Relaxed point defects in LaY2Ge4 (Immm)

Each is one defect in a periodic cell, named by the atoms that it adds and removes. Nearby atoms may have rearranged, and its site needn't be the most stable one. Unless it was free, the lattice is the bulk crystal's, which may come from another functional.

One La vacancy (Ge28La6Y14), relaxed in r2SCAN:
48
Lattice="4.0487 8.7474 0 6.0731 2.1869 9.1534 10.1218 2.1869 -9.1534" pbc="T T T"
Ge 12.177 8.788 -7.876
Ge 10.128 4.41 -6.237
Ge 14.178 8.723 -6.247
Y 8.126 2.189 -5.846
Y 12.155 6.563 -5.821
Y 6.073 4.361 -3.333
Y 10.131 4.377 -3.316
Y 14.189 4.375 -3.31
Y 10.115 8.754 -3.322
Y 14.177 8.757 -3.321
Ge 4.03 2.193 -2.888
Ge 8.098 2.189 -2.913
Ge 8.081 6.547 -2.882
Ge 12.154 6.576 -2.887
Ge 16.207 10.933 -2.889
Ge 6.057 2.181 -1.264
Ge 14.187 6.534 -1.277
Ge 6.037 6.602 -1.279
Ge 10.12 6.573 -1.26
Ge 14.187 10.954 -1.253
Ge 18.244 10.987 -1.284
La 4.029 4.337 -0.005
La 8.08 4.378 -0.003
La 12.223 4.381 0
La 8.02 8.74 0
La 12.164 8.744 0.003
La 16.215 8.784 0.005
Ge 2 2.134 1.284
Ge 6.057 2.168 1.253
Ge 10.124 6.548 1.26
Ge 14.206 6.519 1.279
Ge 6.057 6.587 1.277
Ge 14.187 10.94 1.264
Ge 4.036 2.188 2.889
Ge 8.09 6.545 2.887
Ge 12.163 6.574 2.882
Ge 12.146 10.932 2.913
Ge 16.214 10.929 2.888
Y 6.067 4.364 3.321
Y 10.128 4.367 3.322
Y 6.054 8.746 3.31
Y 10.112 8.744 3.316
Y 14.171 8.76 3.333
Y 8.089 6.558 5.821
Y 12.118 10.932 5.846
Ge 6.066 4.398 6.247
Ge 10.116 8.711 6.237
Ge 8.067 4.333 7.876

One Y vacancy (Ge28La7Y13), relaxed in r2SCAN:
48
Lattice="4.0487 8.7474 0 6.0731 2.1869 9.1534 10.1218 2.1869 -9.1534" pbc="T T T"
La 14.197 10.933 -9.098
Ge 12.119 8.729 -7.879
Ge 10.125 4.347 -6.314
Ge 14.185 8.792 -6.345
Y 8.086 2.193 -5.843
Y 12.145 6.571 -5.832
Y 14.175 8.758 -3.356
Y 6.067 4.366 -3.328
Y 10.136 4.373 -3.339
Y 14.171 4.372 -3.345
Y 10.115 8.753 -3.298
Ge 8.115 2.187 -2.957
Ge 4.019 2.198 -2.88
Ge 8.076 6.543 -2.874
Ge 12.158 6.564 -2.918
Ge 16.202 10.935 -2.814
Ge 6.059 2.2 -1.256
Ge 6.021 6.553 -1.254
Ge 10.107 6.562 -1.261
Ge 14.21 6.566 -1.291
Ge 14.152 10.938 -1.272
Ge 18.267 10.938 -1.277
La 4.042 4.371 0.013
La 8.099 4.379 0.001
La 12.156 4.365 0.007
La 16.199 8.745 0.013
La 12.145 8.753 -0.013
La 8.071 8.746 0.056
Ge 6.063 2.183 1.253
Ge 10.125 6.543 1.26
Ge 14.162 6.568 1.255
Ge 6.092 6.671 1.339
Ge 14.211 10.931 1.263
Ge 2.03 2.036 1.367
Ge 4.038 2.159 2.862
Ge 8.099 6.592 2.852
Ge 12.15 6.565 2.929
Ge 12.164 10.943 2.896
Ge 16.197 10.931 2.954
Y 6.08 4.361 3.283
Y 10.133 4.367 3.335
Y 10.136 8.748 3.291
Y 14.168 8.755 3.336
Y 8.09 6.571 5.792
Y 12.142 10.927 5.829
Ge 6.081 4.383 6.194
Ge 10.108 8.744 6.183
Ge 8.068 4.395 7.882

One Ge vacancy (Ge27La7Y14), relaxed in r2SCAN:
48
Lattice="4.0487 8.7474 0 6.0731 2.1869 9.1534 10.1218 2.1869 -9.1534" pbc="T T T"
Ge 12.115 8.75 -7.884
Ge 10.117 4.364 -6.224
Ge 14.158 8.75 -6.244
Y 8.076 2.181 -5.786
Y 12.139 6.562 -5.829
Y 6.1 4.342 -3.317
Y 10.127 4.295 -3.302
Y 14.157 4.367 -3.327
Y 10.144 8.751 -3.32
Y 14.158 8.818 -3.317
Ge 4.016 2.19 -2.914
Ge 8.112 6.568 -2.902
Ge 12.147 6.557 -2.918
Ge 8.144 2.183 -2.72
Ge 16.146 10.933 -2.726
Ge 6.044 2.175 -1.276
Ge 10.132 6.481 -1.273
Ge 6.093 6.554 -1.273
Ge 14.16 6.65 -1.278
Ge 18.243 10.955 -1.276
La 4.046 4.375 -0.01
La 8.087 4.355 0.025
La 12.162 4.365 0.023
La 8.096 8.736 -0.006
La 12.133 8.755 0.022
La 16.205 8.768 0.024
Ge 14.175 10.929 1.136
Ge 2.009 2.173 1.261
Ge 6.102 2.186 1.26
Ge 14.167 6.548 1.268
Ge 6.077 6.569 1.257
Ge 10.132 6.551 1.268
Ge 4.06 2.192 2.892
Ge 8.105 6.564 2.909
Ge 12.15 6.56 2.915
Ge 12.223 10.933 2.853
Ge 16.12 10.933 2.863
Y 6.074 4.378 3.32
Y 10.113 4.377 3.338
Y 14.176 8.74 3.343
Y 10.142 8.752 3.316
Y 6.083 8.745 3.363
Y 8.071 6.593 5.827
Y 12.144 10.932 5.814
Ge 6.06 4.369 6.243
Ge 10.153 8.737 6.234
Ge 8.083 4.392 7.88
La 6.073 2.197 9.147
